Relaxed point defects in Na2MgCu2Si2Se6 (C2)

Each is one defect in a periodic cell, named by the atoms that it adds and removes. Nearby atoms may have rearranged, and its site needn't be the most stable one. Unless it was free, the lattice is the bulk crystal's, which may come from another functional.

One interstitial Se atom (Cu8Mg4Na8Se25Si8, charge +1, atomic moments summing to 0.8 μB), relaxed in r2SCAN+rVV10:
53
Lattice="-5.4974 -5.7326 7.662 -5.4974 5.7326 7.662 -7.7122 -5.7326 -7.6631" pbc="T T T"
Si -7.792 -5.916 -6.4
Se -6.526 -4.539 -5.019
Na -8.977 -3.701 -3.803
Se -11.146 -7.41 -1.98
Se -7.719 -5.816 -1.819
Se -7.845 -1.746 -1.829
Se -10.923 -3.715 -1.719
Cu -6.679 -3.743 -1.361
Si -9.894 -5.687 -1.143
Mg -3.342 -1.873 -0.011
Mg -9.876 -1.844 -0.009
Se -11.401 -9.019 0.686
Si -9.824 -5.664 1.166
Si -6.558 -0.002 1.184
Cu -13.292 -4.038 1.27
Cu -6.556 -3.81 1.336
Se -8.88 -3.651 1.737
Se -12.092 -2.081 1.674
Se -5.375 -1.832 1.825
Se -12.005 -5.87 1.893
Se -2.259 -0.188 1.877
Se -8.737 -0.015 1.856
Se -8.466 -7.276 2.025
Na -10.938 -7.704 3.818
Na -4.473 -3.82 3.833
Na -7.682 -1.963 3.829
Na -7.706 2.011 3.842
Na -11.002 -3.733 3.864
Na -14.284 -2.057 3.87
Se -16.593 -5.87 5.783
Se -9.965 -5.78 5.815
Se -10.022 -1.758 5.824
Se -6.655 0.019 5.771
Se -9.839 2.048 5.916
Se -6.738 4.027 5.913
Se -6.54 -3.695 5.951
Se -13.211 -3.692 6.096
Cu -15.597 -3.773 6.3
Cu -8.868 -3.755 6.326
Cu -5.545 2.041 6.339
Si -8.836 0.071 6.498
Si -12.123 -5.705 6.557
Mg -5.608 -1.67 7.505
Mg -12.022 -1.833 7.718
Cu -14.536 -3.548 8.569
Si -8.76 0.01 8.793
Cu -8.703 -3.812 9
Se -11.028 -3.756 9.432
Se -7.513 -1.817 9.421
Se -7.835 1.994 9.44
Se -10.923 -0.107 9.499
Na -9.946 -2.011 11.496
Si -11.009 0.096 14.271

One interstitial Se atom (Cu8Mg4Na8Se25Si8, charge -1, atomic moments summing to 0.7 μB), relaxed in r2SCAN+rVV10:
53
Lattice="-5.4974 -5.7326 7.662 -5.4974 5.7326 7.662 -7.7122 -5.7326 -7.6631" pbc="T T T"
Si -7.769 -5.731 -6.42
Na -8.896 -3.76 -3.78
Se -11.147 -7.397 -1.929
Se -7.747 -5.791 -1.911
Se -10.926 -3.677 -1.76
Se -7.812 -1.787 -1.755
Cu -6.638 -3.797 -1.328
Si -9.907 -5.646 -1.087
Mg -9.974 -1.825 -0.014
Mg -3.309 -1.924 0.102
Si -9.768 -5.8 1.247
Cu -13.192 -3.821 1.337
Cu -6.589 -3.763 1.335
Si -6.662 0.038 1.267
Se -8.931 -3.602 1.554
Se -12.068 -5.863 1.732
Se -12.341 -9.455 1.849
Se -12.043 -1.819 1.862
Se -5.412 -1.783 1.878
Se -2.235 -0.146 1.912
Se -8.782 -0.218 2.076
Se -8.712 -6.477 3.22
Na -7.908 2.241 3.659
Na -10.78 -4.023 3.792
Na -7.681 -2.155 3.839
Na -11.172 -7.686 3.903
Na -4.408 -3.768 3.858
Na -14.315 -2.003 3.852
Se -13.025 -3.815 5.694
Se -9.995 -1.763 5.759
Se -6.635 -0.08 5.783
Se -16.511 -5.675 5.949
Se -9.805 2.046 5.943
Se -6.507 -3.718 5.958
Se -6.669 3.944 5.95
Se -9.93 -5.781 6.171
Cu -5.528 1.927 6.319
Cu -8.841 -3.712 6.434
Cu -15.352 -3.571 6.504
Si -8.801 0.052 6.479
Si -12.158 -5.693 6.63
Mg -12.018 -1.947 7.488
Mg -5.46 -1.831 7.612
Se -14.393 -2.366 8.478
Si -8.83 -0.007 8.774
Cu -15.642 -4.243 8.998
Cu -8.817 -3.835 9.086
Se -7.628 -1.83 9.438
Se -11.023 -0.113 9.436
Se -11.14 -3.695 9.472
Se -7.813 1.941 9.461
Na -9.929 -1.922 11.543
Si -11.003 0.055 14.275

One interstitial Se atom (Cu8Mg4Na8Se25Si8, charge -3, atomic moments summing to 0.6 μB), relaxed in r2SCAN+rVV10:
53
Lattice="-5.4974 -5.7326 7.662 -5.4974 5.7326 7.662 -7.7122 -5.7326 -7.6631" pbc="T T T"
Si -7.768 -5.722 -6.475
Na -9.109 -3.203 -3.778
Se -11.095 -7.548 -1.865
Se -7.814 -5.802 -1.843
Se -11.019 -3.665 -1.559
Se -7.801 -1.825 -1.595
Cu -6.64 -3.844 -1.288
Si -9.981 -5.702 -1.123
Mg -3.332 -1.867 -0.108
Mg -13.127 -7.743 -0.019
Mg -9.902 -1.923 0.272
Si -9.946 -5.824 1.181
Si -6.666 0.025 1.294
Cu -13.004 -3.793 1.355
Cu -6.611 -3.801 1.355
Se -8.791 -7.699 1.755
Se -5.405 -1.818 1.796
Se -2.26 -0.17 1.843
Se -12.11 -5.907 1.922
Se -8.92 -3.862 1.886
Se -12.025 -1.763 2.045
Se -12.413 -9.485 2.083
Se -8.717 -0.187 2.217
Na -4.578 -3.755 3.748
Na -14.373 -1.982 3.722
Se -15.822 -5.736 3.865
Na -10.968 -3.762 3.905
Na -10.971 -7.763 3.953
Na -7.615 -2.069 4.025
Na -7.736 1.903 3.987
Cu -15.356 -3.962 5.439
Se -6.853 3.963 5.795
Se -9.979 -5.774 5.946
Se -6.409 -3.824 5.95
Se -13.018 -3.675 5.867
Se -9.983 -1.769 5.909
Se -6.622 -0.122 5.922
Se -9.84 1.93 5.951
Cu -8.761 -3.753 6.433
Cu -5.696 2.002 6.42
Si -12.169 -5.651 6.64
Si -8.781 0.007 6.787
Se -16.152 -5.315 7.142
Mg -12.098 -1.85 7.643
Cu -8.946 -3.973 9.013
Se -7.641 -2.08 9.026
Cu -15.578 -3.978 9.12
Se -7.63 2.161 9.062
Si -8.637 0.036 9.173
Se -11.03 -0.115 9.404
Se -11.192 -3.71 9.537
Na -10.18 -1.878 11.641
Si -10.747 -0.069 14.207

Na in place of one Si atom (Cu8Mg4Na9Se24Si7, charge +1, atomic moments summing to 1.5 μB), relaxed in r2SCAN+rVV10:
52
Lattice="-5.4974 -5.7326 7.662 -5.4974 5.7326 7.662 -7.7122 -5.7326 -7.6631" pbc="T T T"
Na -8.667 -3.997 -3.914
Se -7.898 -1.85 -1.799
Se -11.124 -7.518 -1.652
Se -7.704 -5.862 -1.666
Se -10.877 -3.795 -1.676
Cu -6.689 -3.776 -1.174
Si -9.887 -5.735 -1
Mg -9.945 -1.943 0.049
Mg -3.353 -1.832 0.035
Mg -13.087 -7.621 0.226
Na -13.24 -0.053 0.185
Si -6.641 0.02 1.09
Si -9.9 -5.687 1.289
Cu -13.035 -3.705 1.403
Cu -6.558 -3.86 1.52
Se -12.131 -9.518 1.723
Se -8.87 -3.71 1.849
Se -11.869 -1.806 1.844
Se -5.462 -1.793 1.801
Se -8.808 -0.066 1.791
Se -2.341 -0.118 1.77
Se -8.663 -7.51 1.93
Se -12.068 -5.791 2.003
Na -14.106 -1.805 3.734
Na -11.108 -7.877 3.846
Na -4.156 -3.219 3.786
Na -11.003 -3.675 3.886
Na -7.793 -1.864 3.914
Na -7.812 1.836 3.92
Se -16.563 -5.882 5.565
Se -6.503 -3.807 5.654
Se -6.673 3.863 5.652
Se -9.977 -5.915 5.768
Se -13.21 -3.819 5.827
Se -10.021 -1.892 6.114
Se -6.713 -0.15 6.087
Se -9.854 1.946 6.099
Cu -8.803 -3.919 6.234
Cu -15.537 -3.857 6.255
Cu -5.503 1.872 6.319
Si -12.16 -5.767 6.461
Si -8.905 -0.021 6.803
Mg -12.307 -2.105 7.607
Cu -8.839 -3.861 8.928
Cu -15.37 -3.713 8.97
Si -8.71 0.012 9.121
Se -11.18 -3.739 9.414
Se -7.669 2.027 9.461
Se -7.58 -1.914 9.561
Se -10.912 -0.036 10.051
Na -9.677 -2.495 11.458
Si -11.036 -0.012 12.618

Na in place of one Si atom (Cu8Mg4Na9Se24Si7, charge -1), loosely relaxed in r2SCAN+rVV10:
52
Lattice="-5.4974 -5.7326 7.662 -5.4974 5.7326 7.662 -7.7122 -5.7326 -7.6631" pbc="T T T"
Na -8.688 -3.809 -3.826
Se -10.859 -3.785 -1.883
Se -11.07 -7.595 -1.765
Se -7.678 -5.872 -1.81
Se -7.72 -1.842 -1.829
Cu -6.548 -3.84 -1.36
Si -9.892 -5.738 -1.176
Mg -9.888 -1.864 -0.173
Mg -13.024 -7.633 0.162
Mg -3.346 -1.832 0.244
Se -12.264 -1.345 0.965
Si -9.966 -5.638 1.119
Cu -13.162 -3.524 1.088
Si -6.711 -0.015 1.158
Cu -6.724 -3.931 1.286
Se -9.025 -3.633 1.701
Se -8.914 -0.077 1.745
Se -8.67 -7.37 1.839
Se -12.16 -5.576 1.78
Se -5.63 -1.925 1.779
Se -12.044 -9.201 1.936
Se -2.76 -0.251 2.259
Na -14.252 -1.88 3.704
Na -10.963 -7.568 3.833
Na -11.003 -3.732 3.802
Na -4.391 -3.689 3.815
Na -7.839 1.888 3.803
Na -7.734 -2.09 3.859
Se -16.371 -5.892 5.541
Se -13.073 -3.76 5.846
Se -6.577 -0.27 5.824
Se -6.699 3.789 5.816
Se -9.868 -5.853 5.917
Se -9.911 -1.926 5.924
Se -9.719 1.969 5.951
Se -6.282 -4.051 6.122
Cu -5.48 1.79 6.139
Cu -15.391 -3.856 6.342
Si -12.075 -5.724 6.531
Cu -8.632 -3.881 6.451
Si -8.747 -0.037 6.531
Mg -12.138 -1.907 7.656
Na -6.341 -4.835 8.705
Si -8.751 -0.022 8.823
Cu -15.303 -3.662 9.028
Cu -8.97 -3.872 9.218
Se -11.315 -3.722 9.453
Se -7.649 -1.919 9.471
Se -10.964 -0.119 9.457
Se -7.767 1.953 9.468
Na -9.949 -2.069 11.41
Si -10.678 -0.427 14.197

Na in place of one Si atom (Cu8Mg4Na9Se24Si7, charge -3), loosely relaxed in r2SCAN+rVV10:
52
Lattice="-5.4974 -5.7326 7.662 -5.4974 5.7326 7.662 -7.7122 -5.7326 -7.6631" pbc="T T T"
Na -7.725 -5.744 -5.956
Na -8.807 -3.741 -3.931
Se -11.09 -7.586 -1.866
Se -7.73 -5.85 -1.905
Se -10.918 -3.755 -1.826
Se -7.832 -1.812 -1.833
Cu -6.639 -3.806 -1.394
Si -9.924 -5.738 -1.226
Mg -13.116 -7.803 0.007
Mg -10.099 -1.898 0.041
Mg -3.153 -1.772 0.086
Si -9.906 -5.713 1.066
Cu -6.536 -3.937 1.242
Si -6.648 -0.031 1.151
Cu -13.202 -3.774 1.334
Se -8.817 -3.782 1.633
Se -12.073 -5.82 1.73
Se -5.495 -1.902 1.75
Se -8.615 -7.463 1.752
Se -8.826 -0.11 1.818
Se -12.053 -9.218 1.872
Se -11.783 -2.081 1.996
Se -2.58 -0.19 2.084
Na -14.241 -2.058 3.746
Na -10.974 -7.638 3.833
Na -10.91 -3.922 3.816
Na -4.415 -3.818 3.814
Na -7.726 -2.034 3.78
Na -7.763 1.955 3.827
Se -16.529 -5.879 5.746
Se -6.737 3.924 5.736
Se -6.49 -3.743 5.793
Se -10.007 -1.799 5.84
Se -6.613 -0.117 5.799
Se -9.923 -5.824 5.873
Se -13.101 -3.762 5.882
Se -9.796 2.019 5.949
Cu -15.443 -3.867 6.313
Cu -8.784 -3.776 6.336
Cu -5.563 1.961 6.294
Si -12.128 -5.742 6.523
Si -8.785 0.021 6.496
Mg -12.11 -1.905 7.605
Si -8.75 -0.025 8.784
Cu -15.304 -3.742 9.044
Cu -8.856 -3.851 9.068
Se -11.212 -3.74 9.405
Se -7.601 -1.887 9.393
Se -7.802 1.958 9.43
Se -10.927 -0.187 9.456
Na -9.935 -2.03 11.492
Si -11.007 -0.01 14.38

Na in place of one Si atom (Cu8Mg4Na9Se24Si7, charge +2, atomic moments summing to 0.7 μB), relaxed in r2SCAN+rVV10:
52
Lattice="-5.4974 -5.7326 7.662 -5.4974 5.7326 7.662 -7.7122 -5.7326 -7.6631" pbc="T T T"
Na -7.841 -5.716 -7.457
Na -8.667 -4 -3.885
Se -7.894 -1.84 -1.798
Se -7.694 -5.856 -1.666
Se -10.876 -3.802 -1.683
Se -11.106 -7.523 -1.63
Cu -6.699 -3.768 -1.164
Si -9.873 -5.729 -0.999
Mg -3.326 -1.918 -0.073
Mg -9.985 -1.891 -0.009
Mg -13.059 -7.598 0.23
Si -6.634 0.051 1.072
Si -9.884 -5.638 1.29
Cu -13.046 -3.685 1.385
Cu -6.543 -3.832 1.514
Se -12.101 -9.513 1.742
Se -8.867 -3.627 1.828
Se -11.91 -1.769 1.825
Se -5.435 -1.759 1.819
Se -2.491 -0.251 1.801
Se -8.813 -0.058 1.792
Se -8.675 -7.475 1.951
Se -12.05 -5.746 2.011
Na -11.112 -7.855 3.849
Na -4.141 -3.238 3.808
Na -14.121 -1.858 3.777
Na -11.01 -3.645 3.889
Na -7.809 -1.855 3.941
Na -7.803 1.838 3.926
Se -16.552 -5.882 5.564
Se -9.961 -5.924 5.749
Se -6.498 -3.805 5.67
Se -6.661 3.853 5.663
Se -13.199 -3.82 5.841
Se -10.02 -1.91 6.108
Se -6.703 -0.161 6.086
Se -9.87 1.903 6.076
Cu -8.799 -3.93 6.218
Cu -15.522 -3.866 6.257
Cu -5.497 1.856 6.321
Si -12.138 -5.769 6.446
Si -8.899 -0.05 6.793
Mg -12.3 -2.087 7.609
Cu -8.819 -3.935 8.95
Cu -15.346 -3.69 8.95
Si -8.715 -0.031 9.112
Se -11.159 -3.725 9.41
Se -7.586 -1.975 9.543
Se -7.678 1.976 9.459
Se -10.911 -0.027 10.061
Na -9.67 -2.481 11.472
Si -11.032 -0.011 12.638

Na in place of one Si atom (Cu8Mg4Na9Se24Si7, charge -2, atomic moments summing to 0.6 μB), relaxed in r2SCAN+rVV10:
52
Lattice="-5.4974 -5.7326 7.662 -5.4974 5.7326 7.662 -7.7122 -5.7326 -7.6631" pbc="T T T"
Na -8.905 -3.901 -4.091
Se -11.112 -7.59 -1.902
Se -7.759 -5.87 -1.89
Se -10.935 -3.761 -1.881
Se -7.879 -1.83 -1.872
Cu -6.681 -3.803 -1.439
Si -9.98 -5.734 -1.262
Mg -3.256 -1.852 -0.112
Mg -10.054 -1.885 -0.026
Si -9.946 -5.725 1.037
Si -6.601 -0.011 1.089
Cu -13.247 -3.813 1.269
Cu -6.613 -3.812 1.272
Se -2.154 -0.076 1.464
Se -12.239 -9.605 1.628
Se -12.154 -1.782 1.596
Se -8.729 -7.537 1.71
Se -12.141 -5.859 1.679
Se -8.943 -3.747 1.67
Se -5.402 -1.847 1.734
Se -8.772 -0.118 1.8
Na -11.182 -7.731 3.641
Na -11.127 -3.77 3.618
Na -14.424 -1.864 3.562
Na -11.142 0.013 3.607
Na -7.577 -2.131 3.866
Na -7.617 2.157 3.885
Na -4.473 -3.996 3.965
Se -9.991 -5.873 5.681
Se -13.107 -3.747 5.799
Se -10.031 -1.834 5.764
Se -6.629 -0.13 5.786
Se -9.844 1.948 5.763
Se -6.512 -3.875 6.036
Se -6.635 3.988 5.999
Se -16.641 -5.815 6.083
Cu -8.832 -3.858 6.208
Cu -15.419 -3.858 6.271
Cu -5.576 1.935 6.285
Si -12.145 -5.745 6.435
Si -8.804 -0.008 6.444
Si -5.575 -5.753 7.561
Mg -5.523 -2.051 7.631
Mg -12.148 -1.957 7.592
Si -8.841 0 8.744
Cu -8.846 -3.84 8.901
Cu -15.425 -3.802 8.967
Se -11.154 -3.738 9.377
Se -7.682 -1.828 9.417
Se -11.037 -0.139 9.388
Se -7.886 1.97 9.371
Na -9.956 -1.819 11.623

Na in place of one Se atom (Cu8Mg4Na9Se23Si8, charge +1), loosely relaxed in r2SCAN+rVV10:
52
Lattice="-5.4974 -5.7326 7.662 -5.4974 5.7326 7.662 -7.7122 -5.7326 -7.6631" pbc="T T T"
Si -7.651 -5.741 -6.55
Na -8.77 -3.708 -3.86
Se -7.645 -5.901 -1.865
Se -10.911 -3.875 -1.942
Se -7.749 -1.854 -1.76
Se -11.033 -7.652 -1.746
Cu -6.554 -3.844 -1.364
Si -9.83 -5.75 -1.201
Mg -9.945 -2.122 -0.244
Mg -3.283 -1.881 0.009
Cu -10.498 -8.445 0.491
Si -9.804 -5.673 1.097
Cu -13.121 -3.813 1.322
Cu -6.502 -3.753 1.305
Si -6.847 -0.038 1.453
Se -8.848 -3.675 1.693
Se -11.875 -1.83 1.728
Se -8.695 -7.539 1.77
Se -12.005 -5.834 1.758
Se -5.309 -1.798 1.785
Se -12.084 -9.579 1.863
Se -2.086 -0.145 1.859
Na -4.399 -3.798 3.742
Na -10.809 0.029 3.729
Na -14.23 -2.098 3.805
Na -7.515 -2.037 3.77
Na -7.512 2.001 3.76
Na -10.975 -7.607 3.855
Na -10.928 -3.946 3.857
Se -16.497 -5.947 5.743
Se -9.899 -1.862 5.787
Se -6.528 -0.148 5.801
Se -9.718 1.926 5.777
Se -13.006 -3.807 5.922
Se -6.443 -3.765 5.908
Se -6.68 3.904 5.861
Se -9.952 -5.891 5.973
Cu -15.316 -3.974 6.076
Cu -8.773 -3.892 6.326
Cu -5.504 1.917 6.294
Si -8.705 -0.028 6.471
Si -12.126 -5.772 6.786
Mg -12.034 -1.988 7.675
Mg -5.551 -1.903 7.675
Si -8.746 0.002 8.765
Cu -8.683 -3.849 8.981
Se -11.01 -3.794 9.352
Se -7.548 -1.819 9.45
Se -10.946 -0.105 9.397
Se -7.738 1.985 9.364
Na -9.94 -2.025 11.375
Si -10.946 -0.017 14.145

Na in place of one Se atom (Cu8Mg4Na9Se23Si8, charge +3), loosely relaxed in r2SCAN+rVV10:
52
Lattice="-5.4974 -5.7326 7.662 -5.4974 5.7326 7.662 -7.7122 -5.7326 -7.6631" pbc="T T T"
Si -7.709 -5.736 -6.519
Na -8.837 -3.729 -3.846
Se -10.974 -3.912 -1.932
Se -7.719 -5.899 -1.833
Se -11.086 -7.67 -1.7
Se -7.815 -1.893 -1.705
Cu -6.597 -3.868 -1.343
Si -9.904 -5.766 -1.16
Mg -10.112 -2.176 -0.203
Mg -3.177 -1.978 -0.02
Cu -10.531 -8.449 0.541
Si -6.016 0.015 1.049
Si -9.856 -5.672 1.137
Cu -6.556 -3.812 1.288
Cu -13.163 -3.83 1.355
Se -8.884 -3.649 1.697
Se -8.716 -7.538 1.787
Se -12.044 -5.838 1.819
Se -11.957 -1.831 1.784
Se -2.166 -0.167 1.843
Se -12.155 -9.574 1.896
Se -5.323 -1.874 1.94
Na -10.998 -7.67 3.846
Na -10.97 -3.884 3.829
Na -14.325 -2.073 3.817
Na -11.024 0.013 3.849
Na -4.334 -3.927 3.863
Na -7.584 -2.167 3.863
Na -7.591 2.115 3.874
Se -16.498 -5.944 5.841
Se -9.959 -1.887 5.848
Se -6.6 -0.159 5.771
Se -9.775 1.918 5.837
Se -9.912 -5.911 5.936
Se -13.038 -3.768 5.927
Se -6.442 -3.759 5.929
Se -6.665 3.908 5.864
Cu -15.339 -3.961 6.132
Cu -8.763 -3.89 6.283
Cu -5.562 1.885 6.323
Si -12.157 -5.773 6.519
Si -8.752 -0.048 6.497
Mg -12.107 -1.874 7.664
Mg -5.582 -1.895 7.708
Si -8.789 -0.008 8.786
Cu -8.678 -3.843 8.981
Se -7.776 1.955 9.405
Se -11.026 -3.691 9.461
Se -7.59 -1.815 9.483
Se -10.979 -0.114 9.468
Na -9.851 -1.959 11.497
Si -10.965 -0.008 14.185

Na in place of one Se atom (Cu8Mg4Na9Se23Si8, charge -1), relaxed in r2SCAN+rVV10:
52
Lattice="-5.4974 -5.7326 7.662 -5.4974 5.7326 7.662 -7.7122 -5.7326 -7.6631" pbc="T T T"
Si -7.802 -5.677 -6.485
Na -8.936 -3.82 -3.811
Se -7.731 -1.802 -1.992
Se -11.017 -7.51 -1.705
Se -7.71 -5.854 -1.739
Se -10.887 -3.787 -1.726
Cu -6.616 -3.787 -1.37
Si -9.864 -5.698 -0.85
Mg -9.842 -1.836 -0.246
Mg -3.317 -1.883 -0.066
Mg -13.101 -7.582 0.04
Si -6.781 -0.061 1.14
Cu -8.863 0.713 1.189
Cu -6.64 -3.802 1.328
Cu -13.218 -3.783 1.357
Si -9.61 -5.69 1.499
Se -8.924 -3.315 1.628
Se -12.078 -5.778 1.716
Se -5.4 -1.828 1.696
Se -12.04 -1.756 1.779
Se -2.265 -0.178 1.8
Se -12.331 -9.517 1.904
Na -10.903 -7.592 3.63
Na -10.937 -3.89 3.707
Na -7.621 -1.926 3.729
Na -7.556 2.143 3.716
Na -4.419 -3.676 3.821
Na -11.032 0.11 3.779
Na -14.401 -2.018 3.884
Se -13.047 -3.794 5.726
Se -9.89 -5.862 5.809
Se -9.977 -1.811 5.755
Se -6.603 -0.084 5.796
Se -9.766 1.976 5.767
Se -16.479 -5.646 5.906
Se -6.472 -3.674 5.919
Se -6.63 3.96 5.852
Cu -8.809 -3.818 6.249
Cu -5.497 1.938 6.347
Si -12.094 -5.721 6.489
Si -8.782 0.006 6.468
Cu -15.363 -3.711 6.958
Mg -12.275 -2.094 7.703
Si -8.883 -0.007 8.767
Cu -8.729 -3.814 8.962
Se -14.53 -2.693 9.055
Se -11.039 -3.839 9.333
Se -7.63 -1.791 9.44
Se -11.092 -0.141 9.438
Se -7.872 1.983 9.367
Na -9.865 -1.98 11.487
Si -10.974 0.083 14.213

Na in place of one Se atom (Cu8Mg4Na9Se23Si8, charge -3), relaxed in r2SCAN+rVV10:
52
Lattice="-5.4974 -5.7326 7.662 -5.4974 5.7326 7.662 -7.7122 -5.7326 -7.6631" pbc="T T T"
Si -7.646 -5.716 -6.616
Na -8.729 -3.565 -3.738
Se -7.686 -5.856 -1.853
Se -11.011 -7.577 -1.778
Se -10.885 -3.729 -1.822
Se -7.578 -1.73 -1.764
Cu -6.593 -3.806 -1.426
Si -9.891 -5.726 -1.17
Mg -9.702 -1.916 -0.203
Mg -13.092 -7.623 -0.078
Mg -3.304 -1.853 0.018
Si -9.801 -5.669 1.139
Cu -6.531 -3.785 1.25
Si -8.622 -0.032 1.309
Cu -13.132 -3.834 1.358
Se -5.419 -1.751 1.516
Se -8.887 -3.639 1.704
Se -11.963 -1.823 1.728
Se -12.202 -9.466 1.799
Se -8.702 -7.541 1.824
Se -12.021 -5.858 1.781
Se -2.073 -0.104 1.82
Na -7.524 -1.791 3.518
Na -7.53 1.806 3.545
Na -4.448 -3.523 3.646
Na -10.717 0.042 3.614
Na -10.894 -7.511 3.962
Na -10.978 -4.016 3.969
Na -14.26 -2.186 3.973
Se -16.648 -5.756 5.361
Se -6.502 -3.707 5.845
Se -9.934 -1.814 5.764
Se -6.534 -0.112 5.791
Se -9.725 1.95 5.784
Se -6.732 3.936 5.802
Se -13.051 -3.884 5.948
Se -10.02 -5.809 6.197
Cu -5.504 1.974 6.248
Cu -8.805 -3.84 6.34
Si -8.726 0.001 6.454
Cu -14.999 -4.993 6.926
Si -12.09 -5.721 7.616
Mg -12.14 -2.098 7.622
Si -8.768 0.012 8.75
Cu -8.672 -3.773 9.007
Cu -15.319 -3.853 9.086
Se -10.985 -3.852 9.176
Se -7.747 1.996 9.347
Se -7.491 -1.771 9.401
Se -10.965 -0.12 9.355
Na -10.006 -2.1 11.279
Si -10.954 0.03 14.035

Na in place of one Se atom (Cu8Mg4Na9Se23Si8, charge +2, atomic moments summing to 0.5 μB), relaxed in r2SCAN+rVV10:
52
Lattice="-5.4974 -5.7326 7.662 -5.4974 5.7326 7.662 -7.7122 -5.7326 -7.6631" pbc="T T T"
Si -7.693 -5.747 -6.525
Na -8.815 -3.718 -3.838
Se -10.956 -3.899 -1.932
Se -7.693 -5.907 -1.832
Se -11.068 -7.665 -1.713
Se -7.792 -1.878 -1.723
Cu -6.585 -3.861 -1.337
Si -9.878 -5.76 -1.171
Mg -10.035 -2.158 -0.225
Mg -3.26 -1.917 -0.011
Cu -10.529 -8.454 0.53
Si -9.841 -5.673 1.126
Cu -13.161 -3.822 1.345
Cu -6.533 -3.773 1.323
Si -6.536 -0.016 1.335
Se -8.876 -3.661 1.706
Se -8.72 -7.542 1.791
Se -12.038 -5.833 1.793
Se -11.925 -1.837 1.764
Se -12.139 -9.579 1.888
Se -5.295 -1.848 1.881
Se -2.138 -0.162 1.861
Na -4.377 -3.877 3.821
Na -14.278 -2.092 3.824
Na -7.543 -2.106 3.819
Na -10.975 0.014 3.822
Na -7.545 2.062 3.813
Na -11.003 -7.637 3.856
Na -10.955 -3.925 3.854
Se -16.51 -5.948 5.803
Se -9.936 -1.88 5.827
Se -6.574 -0.159 5.791
Se -9.759 1.915 5.8
Se -9.951 -5.911 5.95
Se -13.03 -3.797 5.942
Se -6.459 -3.765 5.933
Se -6.687 3.902 5.872
Cu -15.335 -3.971 6.118
Cu -8.784 -3.905 6.311
Cu -5.545 1.898 6.314
Si -8.74 -0.039 6.488
Si -12.139 -5.781 6.674
Mg -12.081 -1.946 7.686
Mg -5.579 -1.9 7.701
Si -8.786 0.003 8.779
Cu -8.646 -3.837 8.983
Se -10.99 -3.748 9.41
Se -10.978 -0.113 9.437
Se -7.777 1.977 9.385
Se -7.576 -1.799 9.487
Na -9.912 -1.989 11.447
Si -10.971 -0.017 14.175

Na in place of one Se atom (Cu8Mg4Na9Se23Si8, charge -2, atomic moments summing to 0.5 μB), relaxed in r2SCAN+rVV10:
52
Lattice="-5.4974 -5.7326 7.662 -5.4974 5.7326 7.662 -7.7122 -5.7326 -7.6631" pbc="T T T"
Si -7.797 -5.693 -6.519
Na -8.944 -3.819 -3.784
Se -7.72 -1.793 -1.952
Se -7.711 -5.852 -1.757
Se -11.006 -7.512 -1.7
Se -10.864 -3.737 -1.657
Cu -6.613 -3.791 -1.374
Si -9.859 -5.691 -0.836
Mg -3.327 -1.879 -0.069
Mg -9.811 -1.657 -0.133
Mg -13.086 -7.593 0.033
Cu -8.954 0.575 1.15
Cu -6.651 -3.774 1.33
Si -6.791 0.003 1.297
Cu -13.218 -3.84 1.361
Si -9.564 -5.73 1.512
Se -8.939 -3.339 1.649
Se -12.049 -5.815 1.728
Se -5.371 -1.823 1.679
Se -12.101 -1.795 1.796
Se -2.256 -0.166 1.782
Se -12.36 -9.52 1.895
Na -10.883 -7.608 3.645
Na -10.937 -3.926 3.724
Na -7.632 -1.886 3.697
Na -10.967 0.106 3.687
Na -7.532 2.071 3.659
Na -4.45 -3.643 3.801
Na -14.395 -2.021 3.881
Se -13.046 -3.802 5.741
Se -9.978 -1.792 5.727
Se -16.562 -5.647 5.751
Se -6.584 -0.083 5.809
Se -9.762 1.969 5.754
Se -6.675 3.945 5.832
Se -9.931 -5.853 5.864
Se -6.512 -3.666 5.918
Cu -8.843 -3.809 6.263
Cu -5.48 1.954 6.338
Si -8.773 0.005 6.459
Si -12.133 -5.713 6.608
Cu -15.349 -3.782 6.92
Mg -12.306 -2.096 7.72
Si -8.882 -0.002 8.759
Cu -8.649 -3.77 8.954
Se -14.519 -2.766 9.057
Se -10.948 -3.76 9.308
Se -11.098 -0.124 9.411
Se -7.867 1.98 9.351
Se -7.581 -1.744 9.456
Na -9.871 -1.985 11.472
Si -11 0.076 14.162

Na in place of one Se atom (Cu8Mg4Na9Se23Si8, charge -4, atomic moments summing to 0.5 μB), loosely relaxed in r2SCAN+rVV10:
52
Lattice="-5.4974 -5.7326 7.662 -5.4974 5.7326 7.662 -7.7122 -5.7326 -7.6631" pbc="T T T"
Si -7.655 -5.727 -6.619
Na -8.759 -3.553 -3.74
Se -11.018 -7.539 -1.788
Se -7.67 -5.852 -1.84
Se -10.872 -3.723 -1.798
Se -7.608 -1.738 -1.811
Cu -6.6 -3.787 -1.423
Si -9.873 -5.716 -1.153
Mg -9.664 -1.917 -0.188
Mg -13.082 -7.603 -0.077
Mg -3.343 -1.809 -0.027
Si -6.628 0.011 0.103
Si -9.778 -5.675 1.156
Cu -6.532 -3.759 1.236
Cu -13.15 -3.847 1.307
Si -8.681 -0.053 1.433
Se -5.385 -1.758 1.592
Se -8.896 -3.622 1.732
Se -11.987 -1.84 1.735
Se -12.259 -9.459 1.804
Se -8.733 -7.6 1.791
Se -12.016 -5.854 1.768
Se -2.088 -0.107 1.793
Na -7.523 -1.811 3.554
Na -7.546 1.813 3.557
Na -4.42 -3.565 3.651
Na -10.768 0.018 3.654
Na -14.28 -2.151 3.944
Na -10.908 -7.503 3.955
Na -10.988 -4.042 3.992
Se -16.598 -5.762 5.399
Se -6.421 -3.688 5.84
Se -9.904 -1.836 5.761
Se -6.538 -0.102 5.792
Se -9.722 1.966 5.764
Se -6.695 3.932 5.792
Se -13.092 -3.826 5.896
Se -9.903 -5.814 6.05
Cu -8.72 -3.861 6.253
Cu -5.489 1.97 6.291
Si -8.737 0.008 6.43
Cu -14.896 -5.025 6.976
Mg -12.15 -2.138 7.608
Si -8.789 0.021 8.723
Cu -8.686 -3.779 8.945
Cu -15.408 -3.897 9.119
Se -10.99 -3.83 9.233
Se -10.988 -0.117 9.323
Se -7.769 2.006 9.315
Se -7.517 -1.767 9.37
Na -9.997 -2.067 11.293
Si -10.92 0.024 14.035
